Relaxed point defects in Ti2CN (P4/mmm)

Each is one defect in a periodic cell, named by the atoms that it adds and removes. Nearby atoms may have rearranged, and its site needn't be the most stable one. Unless it was free, the lattice is the bulk crystal's, which may come from another functional.

One Ti vacancy (C18N18Ti35), relaxed in r2SCAN:
71
Lattice="-3.0246 -3.0246 8.5501 6.0492 -6.0492 4.2751 3.0246 9.0738 0" pbc="T T T"
N 1.512 4.537 0
C 3.025 -3.025 2.138
Ti 1.48 -1.479 2.093
C 3.008 0.002 2.129
Ti 1.49 1.495 2.098
Ti 4.537 1.512 2.138
C 3.031 3.032 2.142
Ti 1.514 4.539 2.105
Ti 4.554 4.555 2.145
C 3.024 6.066 2.127
C -0.003 0.004 2.199
N 4.462 -4.471 4.276
Ti 6.039 -3.12 4.276
Ti 2.989 -2.995 4.272
N -1.512 -1.512 4.275
N 1.493 -1.503 4.281
N 4.518 -1.526 4.272
Ti -0.002 0.004 4.292
Ti 2.99 -0.001 4.264
Ti 6.017 -0.037 4.262
N 7.491 1.439 4.271
N 1.509 1.522 4.28
N 4.535 1.509 4.27
Ti 0 3.025 4.275
Ti 3.029 3.033 4.267
Ti 6.14 3.026 4.273
N 1.519 4.535 4.269
N 4.529 4.54 4.275
Ti 3.002 6.078 4.274
Ti 4.558 -4.563 6.381
Ti 1.512 -4.537 6.413
C -0.013 -3.022 6.423
C 3.015 -3.023 6.419
C 6.046 -3.038 6.405
Ti 1.495 -1.502 6.447
Ti 4.525 -1.531 6.396
C 0.004 0.009 6.425
C 3.025 0 6.413
C 6.046 -0.009 6.4
Ti 1.524 1.531 6.429
Ti 4.554 1.502 6.378
Ti 7.586 1.535 6.358
C 0.004 3.038 6.42
C 3.034 3.023 6.406
C 6.062 3.022 6.402
Ti 1.491 4.563 6.444
Ti -1.537 -1.535 6.467
N 4.54 -1.522 8.545
Ti 6.051 -0.004 8.534
N 4.556 1.503 8.544
Ti 0.01 3.12 8.549
N 1.588 4.471 8.549
Ti 3.047 -6.078 8.551
N 1.52 -4.54 8.551
N 4.53 -4.535 8.556
Ti -0.091 -3.026 8.552
Ti 3.02 -3.033 8.558
N 1.514 -1.509 8.555
N -1.442 -1.439 8.554
Ti 0.032 0.037 8.563
Ti 3.06 0.001 8.561
N 1.532 1.526 8.554
Ti 3.06 2.995 8.553
C 6.052 -0.004 10.626
C 3.025 -6.066 10.699
Ti 1.495 -4.555 10.681
Ti 4.535 -4.539 10.72
C 3.018 -3.032 10.683
Ti 4.56 -1.495 10.727
C 3.041 -0.002 10.697
Ti 4.569 1.479 10.733

One C vacancy (C17N18Ti36), relaxed in r2SCAN:
71
Lattice="-3.0246 -3.0246 8.5501 6.0492 -6.0492 4.2751 3.0246 9.0738 0" pbc="T T T"
C 3.014 -3.013 2.138
Ti 1.582 -1.583 2.14
C 3.001 -0.001 2.136
Ti 1.579 1.579 2.139
C 3.013 3.013 2.137
Ti 1.512 4.537 2.138
Ti 4.523 4.514 2.137
C 3.026 6.072 2.136
N 4.546 -4.547 4.286
Ti 3.025 -3.025 4.275
Ti 6.048 -3.045 4.293
N -1.504 -1.502 4.262
N 1.503 -1.502 4.264
N 4.538 -1.511 4.276
Ti 3.006 0.001 4.26
Ti 6.052 -0.012 4.264
N 1.504 1.501 4.263
N 4.537 1.512 4.275
N 7.57 1.523 4.287
Ti -0.002 3.002 4.257
Ti 3.022 3.036 4.286
Ti 6.068 3.024 4.29
N 1.51 4.537 4.275
N 4.536 4.535 4.274
Ti 3.026 6.07 4.257
Ti -0.003 -0.003 4.376
Ti 4.467 -4.466 6.41
C 0.003 -3.027 6.414
C 3.035 -3.037 6.412
C 6.048 -3.047 6.414
Ti -1.512 -1.512 6.413
Ti 1.526 -1.524 6.418
Ti 4.55 -1.489 6.413
C -0.001 -0.001 6.398
C 3.027 -0.002 6.417
C 6.061 0.011 6.413
Ti 7.494 1.445 6.412
Ti 1.514 1.518 6.417
Ti 4.521 1.519 6.407
C 0 3.025 6.413
C 3.025 3.027 6.411
C 6.073 3.026 6.414
Ti 1.519 4.532 6.401
Ti 4.514 4.532 6.403
Ti 3.042 -6.043 8.533
N 4.547 -4.545 8.539
N 4.535 -1.506 8.549
Ti 0 0.002 8.53
N -1.51 1.512 8.55
N 4.533 1.509 8.55
Ti 3.03 3.023 8.538
N 1.512 -4.537 8.55
Ti -0.018 -3.03 8.567
Ti 3.02 -3.023 8.562
N -1.521 -1.523 8.563
N 1.516 -1.509 8.55
Ti 3.025 0 8.55
Ti 6.049 -0.002 8.57
N 1.515 1.506 8.551
Ti 0.002 3.047 8.568
N 1.502 4.545 8.561
C 3.021 -6.047 10.686
Ti 1.535 -4.532 10.697
Ti 4.531 -4.532 10.7
C 3.024 -3.027 10.689
Ti 1.528 -1.519 10.693
Ti 4.535 -1.518 10.683
C 3.022 0.002 10.683
C 6.05 0.001 10.703
Ti 4.523 1.524 10.682
Ti 6.052 0.003 12.724

One N vacancy (C18N17Ti36), relaxed in r2SCAN:
71
Lattice="-3.0246 -3.0246 8.5501 6.0492 -6.0492 4.2751 3.0246 9.0738 0" pbc="T T T"
N 1.512 4.531 0.001
Ti 1.513 -1.495 2.124
C 0.008 0.008 2.126
C 3.018 0.009 2.128
Ti 4.521 1.514 2.131
C 3.019 3.017 2.127
Ti 1.513 4.52 2.13
C 3.025 6.05 2.14
Ti 4.537 4.542 2.156
Ti 1.513 1.512 2.261
N 4.545 -4.539 4.276
Ti 3.006 -3.034 4.269
Ti 5.96 -2.948 4.272
N 1.512 -1.51 4.276
N 4.542 -1.512 4.276
Ti 0 0 4.275
Ti 3.047 -0.035 4.275
Ti 6.078 0.017 4.277
N 1.517 1.511 4.27
N 4.536 1.513 4.28
N 7.562 1.518 4.276
Ti 8.998 2.936 4.275
Ti 3.03 3.048 4.276
Ti 6.045 3.039 4.276
N 1.512 4.537 4.275
N 4.536 4.531 4.276
Ti 3.053 6.041 4.273
Ti -1.513 -1.512 6.289
Ti 4.553 -4.535 6.399
C -0.009 -3.017 6.425
C 3.025 -3.025 6.413
C 6.058 -3.032 6.4
Ti 1.496 -1.514 6.427
Ti 4.537 -1.512 6.425
C -0.008 -0.008 6.424
C 3.026 -0.001 6.41
C 6.05 0.002 6.414
Ti 1.515 1.513 6.376
Ti 4.537 1.512 6.413
Ti 7.559 1.512 6.449
C 0 3.024 6.41
C 3.024 3.023 6.411
C 6.048 3.026 6.415
Ti 4.537 4.536 6.401
Ti 1.512 4.554 6.42
N 1.507 -4.538 8.549
N 4.537 -4.539 8.549
N 1.504 -1.51 8.549
N 4.538 -1.507 8.549
Ti 3.029 -0.014 8.55
Ti 6.044 -0.023 8.549
Ti 0.076 0.089 8.55
N 1.512 1.506 8.549
N 4.538 1.512 8.545
Ti 2.996 3.008 8.548
N 1.513 4.543 8.549
N 4.532 -7.56 8.555
Ti 3.002 -6.014 8.55
Ti 0.089 -3.101 8.553
Ti 3.043 -3.015 8.556
Ti 6.021 -3.016 8.552
Ti 0 3.025 8.55
C 3.032 -6.058 10.698
Ti 4.537 -4.554 10.701
Ti 1.512 -4.537 10.688
C 3.026 -3.023 10.691
Ti 4.536 -1.518 10.669
C 3.025 0 10.688
C 6.055 0.008 10.698
Ti 4.552 1.511 10.694
C 3.023 3.023 10.684
